Relaxed crystal structures

Hf2Ga2Al (Fdd2), relaxed in r2SCAN:
{"group": "Fdd2", "cell": {"a": 9.332, "b": 13.925, "c": 5.378}, "sites": [["Hf", "16b", 0.074, 0.1983, 0], ["Ga", "16b", 0.0708, 0.1198, 0.5129], ["Al", "8a", 0, 0, 0.1618]]}

Hf5Ga4 (Pnma), relaxed in r2SCAN:
{"group": "Pnma", "cell": {"a": 6.971, "b": 13.563, "c": 7.236}, "sites": [["Hf", "4c", 0.1657, 0.25, 0.0051], ["Hf", "8d", -0.0066, 0.0935, 0.3238], ["Hf", "8d", 0.1614, 0.626, 0.1772], ["Ga", "4c", 0.0368, 0.25, 0.6017], ["Ga", "4c", 0.296, 0.25, 0.3592], ["Ga", "8d", 0.1722, 0.0386, 0.9666]]}

Hf4MoIr3 (I4/mmm), relaxed in r2SCAN:
{"group": "I4/mmm", "cell": {"a": 4.656, "c": 12.85}, "sites": [["Hf", "8g", 0, 0.5, 0.125], ["Mo", "2a", 0, 0, 0], ["Ir", "2b", 0, 0, 0.5], ["Ir", "4e", 0, 0, 0.2509]]}

Hf3MoCu2 (Cmmm), relaxed in r2SCAN:
{"group": "Cmmm", "cell": {"a": 4.655, "b": 13.936, "c": 6.38}, "sites": [["Hf", "4k", 0, 0, 0.2498], ["Hf", "8n", 0, 0.3326, 0.2483], ["Mo", "4i", 0, 0.1638, 0], ["Cu", "2b", 0.5, 0, 0], ["Cu", "2c", 0.5, 0, 0.5], ["Cu", "4j", 0, 0.1677, 0.5]]}

Hf3MoZn2 (Fd-3m), relaxed in r2SCAN:
{"group": "Fd-3m", "origin": 2, "cell": {"a": 12.057}, "sites": [["Hf", "48f", 0.3233, 0.125, 0.125], ["Mo", "16d", 0.5, 0.5, 0.5], ["Zn", "32e", 0.2894, 0.2894, 0.2894]]}
